Relaxed crystal structures

CsSrCl3 (Pm-3m), relaxed in r2SCAN:
{"group": "Pm-3m", "cell": {"a": 5.669}, "sites": [["Cs", "1a", 0, 0, 0], ["Sr", "1b", 0.5, 0.5, 0.5], ["Cl", "3c", 0, 0.5, 0.5]]}

FrBaCl3 (I4/mcm), relaxed in r2SCAN+rVV10:
{"group": "I4/mcm", "cell": {"a": 8.094, "c": 12.107}, "sites": [["Fr", "4b", 0, 0.5, 0.25], ["Ba", "4c", 0, 0, 0], ["Cl", "4a", 0, 0, 0.25], ["Cl", "8h", 0.1695, 0.6695, 0]]}

RbSrCl3 (P4/mmm), relaxed in r2SCAN+rVV10:
{"group": "P4/mmm", "cell": {"a": 4.179, "c": 8.974}, "sites": [["Rb", "1d", 0.5, 0.5, 0.5], ["Sr", "1a", 0, 0, 0], ["Cl", "1c", 0.5, 0.5, 0], ["Cl", "2g", 0, 0, 0.3068]]}

RbHgCl3 (P4/mmm), relaxed in r2SCAN+rVV10:
{"group": "P4/mmm", "cell": {"a": 4.15, "c": 7.995}, "sites": [["Rb", "1d", 0.5, 0.5, 0.5], ["Hg", "1a", 0, 0, 0], ["Cl", "1c", 0.5, 0.5, 0], ["Cl", "2g", 0, 0, 0.3005]]}

NaHgCl3 (I4mm), relaxed in r2SCAN+rVV10:
{"group": "I4mm", "cell": {"a": 4.076, "c": 15.686}, "sites": [["Hg", "2a", 0, 0, 0], ["Na", "2a", 0, 0, 0.6835], ["Cl", "2a", 0, 0, 0.1582], ["Cl", "2a", 0, 0, 0.5118], ["Cl", "2a", 0, 0, 0.8497]]}

LiHgCl3 (I-4m2), relaxed in r2SCAN+rVV10:
{"group": "I-4m2", "cell": {"a": 4.029, "c": 14.642}, "sites": [["Hg", "2a", 0, 0, 0], ["Li", "2c", 0, 0.5, 0.25], ["Cl", "2b", 0, 0, 0.5], ["Cl", "4e", 0, 0, 0.167]]}

KHgCl3 (P4/mmm), relaxed in r2SCAN+rVV10:
{"group": "P4/mmm", "cell": {"a": 4.061, "c": 7.966}, "sites": [["K", "1d", 0.5, 0.5, 0.5], ["Hg", "1a", 0, 0, 0], ["Cl", "1c", 0.5, 0.5, 0], ["Cl", "2g", 0, 0, 0.3043]]}

NaHgCl3 (I-4m2), relaxed in r2SCAN+rVV10:
{"group": "I-4m2", "cell": {"a": 4.1, "c": 16.16}, "sites": [["Hg", "2a", 0, 0, 0], ["Na", "2c", 0, 0.5, 0.25], ["Cl", "2b", 0, 0, 0.5], ["Cl", "4e", 0, 0, 0.1505]]}

CsCdCl3 (P4/mmm), relaxed in r2SCAN+rVV10:
{"group": "P4/mmm", "cell": {"a": 4.093, "c": 8.494}, "sites": [["Cs", "1d", 0.5, 0.5, 0.5], ["Cd", "1a", 0, 0, 0], ["Cl", "1c", 0.5, 0.5, 0], ["Cl", "2g", 0, 0, 0.2849]]}

RbCdCl3 (P4/mmm), relaxed in r2SCAN+rVV10:
{"group": "P4/mmm", "cell": {"a": 4.007, "c": 8.256}, "sites": [["Rb", "1d", 0.5, 0.5, 0.5], ["Cd", "1a", 0, 0, 0], ["Cl", "1c", 0.5, 0.5, 0], ["Cl", "2g", 0, 0, 0.2948]]}

TlCdCl3 (P4/mmm), relaxed in r2SCAN+rVV10:
{"group": "P4/mmm", "cell": {"a": 3.95, "c": 8.273}, "sites": [["Tl", "1d", 0.5, 0.5, 0.5], ["Cd", "1a", 0, 0, 0], ["Cl", "1c", 0.5, 0.5, 0], ["Cl", "2g", 0, 0, 0.2956]]}
